Relaxed structures from a DFT study of Si on Ga's site in GaAs (F-43m)

They can include metastable forms and reference structures, such as a clean host or a free molecule. Learned potentials proposed many of the starting structures, and made any amorphous part.

A periodic cell (As128Ga127Si, charge +1), relaxed in HSE06:
256
Lattice="-11.3671 11.3671 11.3671 11.3671 -11.3671 11.3671 11.3671 11.3671 -11.3671" pbc="T T T"
Ga 11.334 8.525 -8.525
Ga 8.526 11.334 -8.526
As 7.1 7.1 -7.101
As 12.786 7.12 -7.12
As 9.944 9.944 -7.09
As 7.12 12.786 -7.12
Ga 5.678 5.678 -5.679
Ga 11.362 5.691 -5.691
Ga 8.516 8.516 -5.673
Ga 5.691 11.362 -5.691
As 7.1 4.259 -4.259
As 12.786 4.269 -4.27
As 4.259 7.1 -4.259
As 9.945 7.103 -4.26
As 7.102 9.945 -4.259
As 4.269 12.786 -4.269
Ga 17.039 2.851 -2.851
Ga 2.85 17.04 -2.85
Ga 5.682 2.837 -2.837
Ga 11.366 2.846 -2.846
Ga 2.837 5.683 -2.837
Ga 8.522 5.68 -2.839
Ga 14.205 5.687 -2.845
Ga 5.68 8.522 -2.839
Ga 11.365 8.524 -2.838
Ga 2.846 11.366 -2.846
Ga 8.524 11.365 -2.838
Ga 5.687 14.206 -2.845
As 1.382 1.383 -1.383
As 7.109 1.421 -1.421
As 12.785 1.423 -1.423
As 18.457 1.423 -1.423
As 4.247 4.247 -1.419
As 9.947 4.263 -1.421
As 15.626 4.265 -1.422
As 1.421 7.109 -1.421
As 7.097 7.097 -1.42
As 12.788 7.104 -1.42
As 4.263 9.947 -1.421
As 9.944 9.944 -1.418
As 1.423 12.786 -1.423
As 7.104 12.788 -1.42
As 4.264 15.627 -1.422
As 1.423 18.458 -1.423
Si 0 0 0
Ga 5.696 0 0
Ga 11.367 0 0
Ga 17.037 0 0
Ga 2.841 2.841 0.033
Ga 8.529 2.843 0.002
Ga 14.204 2.843 -0.002
Ga 0 5.697 0
Ga 5.676 5.676 0.005
Ga 11.367 5.684 0
Ga 2.842 8.529 0.002
Ga 8.521 8.521 0.001
Ga 0 11.367 0
Ga 5.683 11.367 0
Ga 2.842 14.205 -0.002
Ga 0 17.037 0
As 1.383 -1.384 1.383
As 7.109 -1.421 1.421
As 12.785 -1.423 1.423
As 18.457 -1.423 1.423
As -1.384 1.383 1.383
As 4.276 1.423 1.423
As 9.948 1.423 1.423
As 15.625 1.421 1.421
As 1.423 4.276 1.423
As 7.107 4.264 1.422
As 12.787 4.263 1.421
As -1.421 7.109 1.421
As 4.264 7.107 1.422
As 9.946 7.104 1.42
As 1.423 9.948 1.423
As 7.104 9.946 1.42
As -1.423 12.786 1.423
As 4.262 12.787 1.421
As 1.421 15.625 1.421
As -1.423 18.458 1.423
Ga 5.682 -2.837 2.837
Ga 11.366 -2.846 2.846
Ga 2.84 0.033 2.841
Ga 8.529 0.002 2.843
Ga 14.204 -0.003 2.843
Ga 0.032 2.841 2.841
Ga 11.368 2.845 2.846
Ga 17.051 2.837 2.837
Ga -2.837 5.683 2.837
Ga 8.528 5.687 2.845
Ga 14.212 5.68 2.839
Ga 0.002 8.529 2.843
Ga 5.687 8.528 2.845
Ga 11.369 8.524 2.838
Ga -2.846 11.366 2.846
Ga 2.845 11.368 2.846
Ga 8.524 11.369 2.838
Ga -0.003 14.205 2.843
Ga 5.679 14.212 2.839
Ga 2.836 17.051 2.837
Ga 17.04 -2.851 2.851
Ga 5.694 2.851 2.851
Ga 2.85 5.694 2.851
Ga -2.851 17.04 2.851
As 4.247 -1.419 4.247
As -1.419 4.247 4.247
As 7.1 -4.259 4.259
As 12.786 -4.27 4.27
As 9.946 -1.421 4.263
As 15.626 -1.423 4.265
As 1.423 1.423 4.277
As 7.107 1.422 4.265
As 12.787 1.42 4.263
As 4.266 4.267 4.267
As 9.947 4.269 4.27
As 15.634 4.259 4.259
As -4.26 7.1 4.259
As 1.422 7.107 4.265
As 7.108 7.108 4.267
As 12.789 7.102 4.259
As -1.421 9.946 4.263
As 4.269 9.947 4.27
As 9.946 9.946 4.258
As -4.27 12.786 4.27
As 1.42 12.787 4.263
As 7.102 12.789 4.259
As -1.422 15.626 4.265
As 4.259 15.634 4.259
Ga 5.678 -5.678 5.678
Ga 11.362 -5.691 5.691
Ga 2.837 -2.837 5.683
Ga 8.522 -2.839 5.68
Ga 14.205 -2.845 5.687
Ga 0 0 5.697
Ga 5.676 0.004 5.676
Ga 11.367 0 5.684
Ga -2.837 2.837 5.683
Ga 8.528 2.845 5.687
Ga 14.212 2.839 5.68
Ga 2.85 2.851 5.694
Ga -5.679 5.678 5.679
Ga 0.004 5.676 5.676
Ga 5.688 5.689 5.689
Ga 11.371 5.691 5.691
Ga -2.839 8.522 5.68
Ga 2.845 8.528 5.687
Ga 8.53 8.53 5.685
Ga -5.691 11.362 5.691
Ga 0 11.367 5.684
Ga 5.691 11.372 5.691
Ga -2.845 14.206 5.687
Ga 2.838 14.212 5.68
As 7.1 -7.101 7.1
As 12.786 -7.12 7.12
As 4.259 -4.259 7.1
As 9.945 -4.26 7.103
As 1.421 -1.421 7.109
As 7.097 -1.42 7.098
As 12.787 -1.421 7.104
As -1.421 1.421 7.109
As 4.264 1.422 7.108
As 9.946 1.42 7.105
As -4.26 4.259 7.1
As 1.422 4.264 7.108
As 7.108 4.267 7.108
As 12.789 4.259 7.103
As -7.101 7.1 7.101
As -1.42 7.097 7.098
As 4.267 7.108 7.108
As 9.947 7.12 7.12
As -4.26 9.945 7.103
As 1.42 9.946 7.104
As 7.119 9.948 7.12
As -7.12 12.786 7.12
As -1.421 12.788 7.104
As 4.259 12.789 7.102
Ga 11.333 -8.526 8.525
Ga 8.516 -5.673 8.516
Ga 5.68 -2.839 8.522
Ga 11.365 -2.838 8.525
Ga 2.842 0.002 8.529
Ga 8.521 0.001 8.521
Ga 0.002 2.842 8.53
Ga 5.687 2.845 8.528
Ga 11.369 2.838 8.525
Ga -2.839 5.68 8.522
Ga 2.845 5.687 8.529
Ga 8.53 5.684 8.53
Ga -5.673 8.516 8.516
Ga 0 8.521 8.521
Ga 5.684 8.53 8.53
Ga 11.4 8.526 8.526
Ga -8.527 11.334 8.526
Ga -2.838 11.365 8.525
Ga 2.838 11.369 8.525
Ga 8.525 11.4 8.526
As 9.944 -7.091 9.944
As 7.102 -4.26 9.945
As 4.263 -1.421 9.947
As 9.944 -1.419 9.944
As 1.423 1.423 9.949
As 7.104 1.42 9.946
As -1.421 4.263 9.947
As 4.269 4.269 9.948
As 9.946 4.258 9.946
As -4.26 7.103 9.945
As 1.42 7.104 9.946
As 7.12 7.12 9.948
As -7.091 9.944 9.944
As -1.419 9.944 9.944
As 4.258 9.946 9.946
As 9.984 9.984 9.984
Ga 8.524 -8.525 11.334
Ga -8.526 8.526 11.334
Ga 5.69 -5.691 11.362
Ga 2.846 -2.846 11.366
Ga 8.524 -2.838 11.365
Ga 0 0 11.367
Ga 5.683 0 11.367
Ga -2.846 2.846 11.366
Ga 2.846 2.846 11.368
Ga 8.524 2.838 11.369
Ga -5.692 5.691 11.362
Ga 0 5.683 11.367
Ga 5.691 5.691 11.372
Ga -2.838 8.525 11.365
Ga 2.837 8.524 11.369
Ga 8.525 8.526 11.4
As 7.119 -7.12 12.787
As 4.269 -4.27 12.787
As 1.423 -1.423 12.786
As 7.104 -1.421 12.788
As -1.423 1.423 12.786
As 4.262 1.42 12.788
As -4.27 4.27 12.787
As 1.42 4.263 12.787
As 7.102 4.259 12.789
As -7.12 7.12 12.786
As -1.421 7.104 12.788
As 4.259 7.102 12.789
Ga 5.687 -2.845 14.206
Ga 2.842 -0.003 14.205
Ga -0.003 2.842 14.205
Ga 5.679 2.839 14.212
Ga -2.846 5.687 14.206
Ga 2.838 5.68 14.212
As 4.264 -1.422 15.627
As 1.421 1.421 15.625
As -1.423 4.264 15.626
As 4.259 4.259 15.634
Ga 2.85 -2.851 17.04
Ga 0 0 17.037
Ga -2.851 2.851 17.04
Ga 2.837 2.837 17.052
As 1.423 -1.423 18.457
As -1.424 1.423 18.457

A periodic cell (As128Ga127Si, charge +1), relaxed in DD-r2SCAN (8.6% exact exchange):
256
Lattice="-11.3151 11.3151 11.3151 11.3151 -11.3151 11.3151 11.3151 11.3151 -11.3151" pbc="T T T"
Ga 11.282 8.485 -8.485
Ga 8.485 11.283 -8.485
As 7.067 7.068 -7.068
As 12.728 7.086 -7.086
As 9.898 9.898 -7.058
As 7.086 12.728 -7.086
Ga 5.652 5.653 -5.653
Ga 11.31 5.664 -5.664
Ga 5.664 11.31 -5.664
Ga 8.477 8.478 -5.647
As 7.067 4.24 -4.24
As 12.728 4.25 -4.25
As 4.239 7.068 -4.24
As 9.899 7.07 -4.24
As 7.069 9.899 -4.24
As 4.249 12.728 -4.25
Ga 5.657 2.824 -2.824
Ga 11.314 2.833 -2.833
Ga 16.961 2.838 -2.838
Ga 2.824 5.657 -2.824
Ga 8.483 5.654 -2.826
Ga 14.14 5.661 -2.832
Ga 5.653 8.483 -2.826
Ga 11.312 8.485 -2.825
Ga 2.832 11.314 -2.833
Ga 8.485 11.313 -2.825
Ga 5.661 14.141 -2.832
Ga 2.837 16.962 -2.837
As 1.379 1.38 -1.38
As 7.076 1.415 -1.414
As 12.727 1.416 -1.416
As 18.373 1.417 -1.417
As 4.228 4.229 -1.413
As 9.901 4.243 -1.414
As 15.554 4.245 -1.416
As 1.414 7.077 -1.414
As 7.065 7.065 -1.413
As 12.729 7.072 -1.414
As 4.243 9.901 -1.414
As 9.898 9.899 -1.412
As 1.416 12.727 -1.416
As 7.071 12.729 -1.414
As 4.245 15.555 -1.416
As 1.416 18.373 -1.417
Si -0.001 0 0
Ga 5.67 0 0
Ga 11.314 0 0
Ga 16.959 0 0
Ga 2.829 2.83 0.032
Ga 8.49 2.83 0.002
Ga 14.139 2.83 -0.002
Ga -0.001 5.671 0
Ga 5.65 5.651 0.005
Ga 11.314 5.658 0
Ga 2.829 8.49 0.002
Ga 8.482 8.482 0.001
Ga -0.001 11.315 0
Ga 5.657 11.315 0
Ga 2.829 14.14 -0.002
Ga -0.001 16.959 0
As 1.379 -1.38 1.38
As 7.076 -1.415 1.415
As 12.727 -1.416 1.417
As 18.373 -1.417 1.417
As -1.38 1.38 1.38
As 4.256 1.417 1.417
As 9.902 1.416 1.417
As 15.553 1.415 1.415
As 7.075 4.245 1.416
As 12.728 4.243 1.414
As 1.416 4.257 1.417
As -1.415 7.077 1.415
As 4.245 7.075 1.416
As 9.9 7.072 1.414
As 1.416 9.903 1.417
As 7.071 9.901 1.414
As -1.417 12.727 1.417
As 4.243 12.729 1.414
As 1.414 15.554 1.415
As -1.417 18.373 1.417
Ga 5.657 -2.824 2.824
Ga 11.314 -2.833 2.833
Ga 16.961 -2.838 2.838
Ga 2.829 0.032 2.83
Ga 8.49 0.002 2.83
Ga 14.139 -0.002 2.83
Ga 0.032 2.83 2.83
Ga 5.668 2.838 2.838
Ga 11.315 2.833 2.833
Ga 16.972 2.824 2.824
Ga -2.825 5.657 2.824
Ga 2.837 5.668 2.838
Ga 8.489 5.661 2.832
Ga 14.146 5.654 2.826
Ga 0.002 8.49 2.83
Ga 5.661 8.489 2.832
Ga 11.317 8.485 2.825
Ga -2.833 11.314 2.833
Ga 2.832 11.316 2.833
Ga 8.485 11.317 2.825
Ga -0.003 14.14 2.83
Ga 5.653 14.147 2.826
Ga -2.838 16.962 2.838
Ga 2.824 16.973 2.824
As 7.067 -4.24 4.24
As 12.728 -4.25 4.25
As 4.228 -1.413 4.229
As 9.901 -1.414 4.243
As 15.554 -1.416 4.245
As 7.075 1.416 4.245
As 12.728 1.414 4.243
As -1.414 4.229 4.229
As 4.247 4.247 4.247
As 9.901 4.25 4.25
As 15.562 4.24 4.24
As -4.24 7.068 4.24
As 1.415 7.075 4.245
As 7.075 7.075 4.247
As 12.73 7.07 4.24
As -1.415 9.901 4.243
As 4.249 9.902 4.25
As 9.9 9.901 4.238
As -4.25 12.728 4.25
As 1.414 12.729 4.243
As 7.069 12.731 4.24
As -1.416 15.555 4.245
As 4.239 15.562 4.24
As 1.416 1.417 4.257
Ga 5.652 -5.653 5.653
Ga 11.31 -5.664 5.665
Ga 2.824 -2.824 5.657
Ga 8.483 -2.826 5.654
Ga 14.14 -2.832 5.661
Ga -0.001 0 5.671
Ga 5.65 0.005 5.651
Ga 11.314 0 5.658
Ga -2.825 2.824 5.657
Ga 2.837 2.838 5.668
Ga 8.489 2.832 5.661
Ga 14.146 2.826 5.654
Ga -5.653 5.653 5.653
Ga 0.004 5.651 5.651
Ga 5.662 5.662 5.663
Ga 11.319 5.664 5.665
Ga -2.826 8.483 5.654
Ga 2.831 8.489 5.661
Ga 8.49 8.491 5.658
Ga -5.665 11.31 5.664
Ga -0.001 11.315 5.658
Ga 5.664 11.32 5.664
Ga -2.832 14.141 5.661
Ga 2.825 14.147 5.654
As 7.067 -7.068 7.068
As 12.728 -7.086 7.086
As 4.239 -4.24 7.068
As 9.899 -4.24 7.07
As 1.414 -1.415 7.077
As 7.065 -1.413 7.065
As 12.729 -1.414 7.072
As -1.415 1.415 7.077
As 4.245 1.416 7.075
As 9.9 1.414 7.072
As -4.24 4.24 7.068
As 1.415 4.245 7.075
As 7.075 4.247 7.075
As 12.73 4.24 7.07
As -7.069 7.068 7.068
As -1.414 7.065 7.065
As 4.247 7.075 7.075
As 9.901 7.086 7.086
As -4.241 9.899 7.07
As 1.413 9.901 7.072
As 7.086 9.902 7.086
As -7.087 12.728 7.086
As -1.414 12.729 7.072
As 4.239 12.731 7.07
Ga 11.282 -8.485 8.486
Ga 8.477 -5.647 8.478
Ga 5.653 -2.826 8.483
Ga 11.312 -2.825 8.486
Ga 2.829 0.002 8.49
Ga 8.482 0.001 8.483
Ga 0.002 2.83 8.49
Ga 5.661 2.832 8.489
Ga 11.317 2.825 8.485
Ga -2.826 5.654 8.483
Ga 2.831 5.661 8.489
Ga 8.49 5.658 8.491
Ga -5.648 8.478 8.478
Ga 0 8.482 8.483
Ga 5.657 8.491 8.491
Ga 11.347 8.485 8.486
Ga -8.486 11.283 8.485
Ga -2.825 11.313 8.485
Ga 2.824 11.317 8.485
Ga 8.485 11.347 8.485
As 9.898 -7.058 9.899
As 7.069 -4.24 9.9
As 4.243 -1.414 9.901
As 9.898 -1.412 9.899
As 1.416 1.416 9.903
As 7.071 1.414 9.901
As -1.415 4.243 9.901
As 4.249 4.25 9.902
As 9.9 4.238 9.901
As -4.241 7.07 9.9
As 1.413 7.072 9.901
As 7.086 7.086 9.902
As -7.059 9.899 9.899
As -1.413 9.899 9.899
As 4.238 9.9 9.901
As 9.935 9.935 9.935
Ga 8.485 -8.486 11.283
Ga 5.664 -5.664 11.311
Ga 2.832 -2.833 11.314
Ga 8.485 -2.825 11.313
Ga -0.001 0 11.315
Ga 5.657 0 11.315
Ga -2.833 2.833 11.314
Ga 2.832 2.833 11.316
Ga 8.485 2.825 11.317
Ga -5.665 5.664 11.31
Ga -0.001 5.658 11.315
Ga 5.664 5.664 11.32
Ga -8.486 8.485 11.283
Ga -2.825 8.485 11.313
Ga 2.824 8.485 11.317
Ga 8.485 8.485 11.347
As 7.086 -7.086 12.728
As 4.249 -4.25 12.728
As 1.416 -1.416 12.727
As 7.071 -1.414 12.729
As -1.417 1.416 12.727
As 4.243 1.414 12.729
As -4.25 4.25 12.728
As 1.414 4.243 12.729
As 7.069 4.24 12.731
As -7.087 7.086 12.728
As -1.414 7.072 12.729
As 4.239 7.07 12.731
Ga 5.661 -2.832 14.141
Ga 2.829 -0.002 14.14
Ga -0.003 2.83 14.14
Ga 5.653 2.826 14.147
Ga -2.832 5.661 14.141
Ga 2.825 5.654 14.147
As 4.245 -1.416 15.555
As 1.414 1.415 15.554
As -1.416 4.245 15.555
As 4.239 4.24 15.562
Ga 2.837 -2.838 16.962
Ga -0.001 0 16.959
Ga -2.838 2.838 16.962
Ga 2.824 2.824 16.973
As 1.416 -1.417 18.373
As -1.417 1.417 18.373

A periodic cell (As128Ga127Si, charge +1), relaxed in r2SCAN:
256
Lattice="-11.3357 11.3357 11.3357 11.3357 -11.3357 11.3357 11.3357 11.3357 -11.3357" pbc="T T T"
Ga 11.303 8.501 -8.501
Ga 8.5 11.303 -8.501
As 7.08 7.081 -7.081
As 12.751 7.099 -7.099
As 9.916 9.916 -7.071
As 7.098 12.751 -7.099
Ga 5.662 5.663 -5.663
Ga 11.33 5.675 -5.675
Ga 8.492 8.493 -5.657
Ga 5.674 11.331 -5.675
As 12.751 4.257 -4.257
As 4.257 12.751 -4.257
As 7.08 4.248 -4.247
As 4.247 7.081 -4.247
As 9.917 7.083 -4.248
As 7.082 9.917 -4.247
Ga 5.667 2.829 -2.829
Ga 11.334 2.838 -2.838
Ga 16.992 2.843 -2.843
Ga 2.829 5.667 -2.829
Ga 8.498 5.664 -2.831
Ga 14.166 5.671 -2.837
Ga 5.664 8.499 -2.831
Ga 11.333 8.501 -2.83
Ga 2.837 11.335 -2.838
Ga 8.5 11.334 -2.83
Ga 5.671 14.166 -2.837
Ga 2.842 16.993 -2.843
As 1.382 1.383 -1.383
As 7.089 1.417 -1.417
As 12.75 1.419 -1.419
As 18.406 1.419 -1.419
As 4.236 4.237 -1.416
As 9.919 4.251 -1.417
As 15.583 4.253 -1.418
As 1.417 7.09 -1.417
As 7.078 7.078 -1.416
As 12.752 7.085 -1.416
As 4.25 9.919 -1.417
As 9.916 9.917 -1.415
As 1.418 12.75 -1.419
As 7.084 12.752 -1.416
As 4.252 15.583 -1.418
As 1.419 18.406 -1.419
Si -0.001 0 0
Ga 5.681 0 0
Ga 11.335 0 0
Ga 16.99 0 0
Ga 2.834 2.835 0.033
Ga 8.505 2.835 0.002
Ga 14.165 2.835 -0.002
Ga -0.001 5.681 0
Ga 5.66 5.661 0.005
Ga 11.335 5.668 0
Ga 2.834 8.506 0.002
Ga 8.497 8.498 0.001
Ga -0.001 11.336 0
Ga 5.667 11.336 0
Ga 2.834 14.166 -0.002
Ga -0.001 16.99 0
As 1.382 -1.383 1.383
As 7.089 -1.417 1.417
As 12.75 -1.419 1.419
As 18.406 -1.419 1.419
As -1.384 1.383 1.383
As 4.264 1.419 1.419
As 9.92 1.419 1.419
As 15.581 1.417 1.417
As 1.419 4.265 1.419
As 7.088 4.253 1.418
As 12.751 4.251 1.417
As -1.418 7.09 1.417
As 4.252 7.088 1.418
As 9.918 7.085 1.416
As 1.418 9.921 1.419
As 7.084 9.919 1.416
As -1.42 12.75 1.419
As 4.25 12.752 1.417
As 1.417 15.582 1.417
As -1.42 18.406 1.419
Ga 5.667 -2.829 2.829
Ga 11.334 -2.838 2.838
Ga 16.992 -2.843 2.843
Ga 2.834 0.033 2.835
Ga 8.505 0.002 2.835
Ga 14.165 -0.002 2.835
Ga 0.032 2.835 2.835
Ga 5.678 2.843 2.843
Ga 11.336 2.838 2.838
Ga 17.003 2.829 2.829
Ga -2.83 5.667 2.829
Ga 2.842 5.679 2.843
Ga 8.504 5.671 2.837
Ga 14.172 5.664 2.831
Ga 0.002 8.506 2.835
Ga 5.671 8.505 2.837
Ga 11.337 8.501 2.83
Ga -2.838 11.335 2.838
Ga 2.837 11.337 2.838
Ga 8.5 11.338 2.83
Ga -0.003 14.166 2.835
Ga 5.664 14.173 2.831
Ga -2.843 16.993 2.843
Ga 2.829 17.004 2.829
As 7.08 -4.247 4.248
As 4.236 -1.416 4.237
As -1.416 4.237 4.237
As 15.59 4.248 4.248
As -4.248 7.081 4.248
As 12.753 7.083 4.248
As 9.918 9.919 4.246
As 7.082 12.754 4.248
As 4.247 15.591 4.248
As 12.751 -4.258 4.258
As 9.919 -1.417 4.251
As 15.583 -1.418 4.253
As 1.419 1.419 4.265
As 7.088 1.418 4.253
As 12.751 1.417 4.251
As 4.254 4.255 4.255
As 9.919 4.258 4.258
As 1.418 7.088 4.253
As 7.088 7.088 4.255
As -1.417 9.919 4.251
As 4.257 9.92 4.258
As -4.258 12.751 4.258
As 1.416 12.752 4.251
As -1.419 15.583 4.253
Ga 5.662 -5.663 5.663
Ga 11.33 -5.675 5.675
Ga 2.829 -2.829 5.667
Ga 8.498 -2.831 5.664
Ga 14.166 -2.837 5.672
Ga -0.001 0 5.681
Ga 5.66 0.005 5.661
Ga 11.335 0 5.668
Ga -2.83 2.829 5.668
Ga 2.842 2.843 5.679
Ga 8.504 2.837 5.672
Ga 14.172 2.831 5.664
Ga -5.663 5.663 5.663
Ga 0.004 5.661 5.661
Ga 5.672 5.673 5.673
Ga 11.34 5.675 5.675
Ga -2.831 8.499 5.664
Ga 2.836 8.505 5.672
Ga 8.506 8.506 5.668
Ga -5.675 11.331 5.675
Ga -0.001 11.336 5.668
Ga 5.674 11.34 5.675
Ga -2.838 14.167 5.672
Ga 2.83 14.173 5.664
As 7.08 -7.081 7.081
As 12.751 -7.099 7.099
As 4.247 -4.248 7.081
As 9.917 -4.248 7.083
As 1.417 -1.417 7.09
As 7.078 -1.416 7.078
As 12.752 -1.416 7.085
As -1.418 1.417 7.09
As 4.252 1.418 7.088
As 9.918 1.416 7.085
As -4.248 4.248 7.081
As 12.753 4.248 7.083
As 1.418 4.253 7.088
As 7.088 4.255 7.088
As -7.081 7.081 7.081
As -1.416 7.078 7.078
As 4.254 7.088 7.088
As 9.919 7.099 7.099
As -4.248 9.917 7.083
As 1.416 9.919 7.085
As 7.098 9.92 7.099
As -7.1 12.751 7.099
As -1.417 12.753 7.085
As 4.247 12.754 7.083
Ga 11.303 -8.501 8.501
Ga 8.492 -5.657 8.493
Ga 5.664 -2.831 8.499
Ga 11.333 -2.83 8.501
Ga 2.834 0.002 8.506
Ga 8.497 0.001 8.498
Ga 0.002 2.835 8.506
Ga 5.671 2.837 8.505
Ga 11.337 2.83 8.501
Ga -2.831 5.664 8.499
Ga 2.836 5.671 8.505
Ga 8.506 5.668 8.506
Ga -5.658 8.493 8.493
Ga 0 8.498 8.498
Ga 5.668 8.506 8.506
Ga 11.367 8.501 8.501
Ga -8.502 11.303 8.501
Ga -2.83 11.334 8.501
Ga 2.829 11.338 8.501
Ga 8.5 11.368 8.501
As 9.916 -7.071 9.916
As 7.082 -4.248 9.918
As 4.251 -1.417 9.919
As 9.916 -1.415 9.917
As 1.418 1.419 9.921
As 7.084 1.416 9.919
As 9.918 4.246 9.919
As -1.417 4.251 9.919
As 4.257 4.257 9.92
As -4.248 7.083 9.918
As 1.416 7.085 9.919
As 7.098 7.099 9.92
As -7.071 9.916 9.917
As -1.415 9.917 9.917
As 4.245 9.918 9.919
As 9.952 9.953 9.953
Ga 8.5 -8.501 11.303
Ga 5.674 -5.675 11.331
Ga 2.837 -2.838 11.335
Ga 8.5 -2.83 11.334
Ga -0.001 0 11.336
Ga 5.667 0 11.336
Ga -2.838 2.838 11.335
Ga 2.837 2.838 11.337
Ga 8.5 2.83 11.338
Ga -5.675 5.675 11.331
Ga -0.001 5.668 11.336
Ga 5.674 5.675 11.341
Ga -8.502 8.501 11.303
Ga -2.831 8.501 11.334
Ga 2.829 8.501 11.338
Ga 8.5 8.501 11.368
As 7.099 -7.099 12.751
As 4.257 -4.258 12.751
As 1.418 -1.419 12.75
As 7.084 -1.416 12.753
As -1.42 1.419 12.75
As 4.25 1.417 12.752
As 7.082 4.248 12.754
As -4.258 4.258 12.751
As 1.416 4.251 12.752
As -7.1 7.099 12.751
As -1.417 7.085 12.753
As 4.247 7.083 12.754
Ga 5.671 -2.837 14.167
Ga 2.834 -0.002 14.166
Ga -0.003 2.835 14.166
Ga 5.664 2.831 14.173
Ga -2.838 5.671 14.167
Ga 2.83 5.664 14.173
As 4.252 -1.418 15.583
As 1.417 1.417 15.582
As 4.247 4.248 15.591
As -1.419 4.253 15.583
Ga 2.842 -2.843 16.993
Ga -0.001 0 16.99
Ga -2.843 2.843 16.993
Ga 2.829 2.829 17.004
As 1.419 -1.419 18.406
As -1.42 1.419 18.406
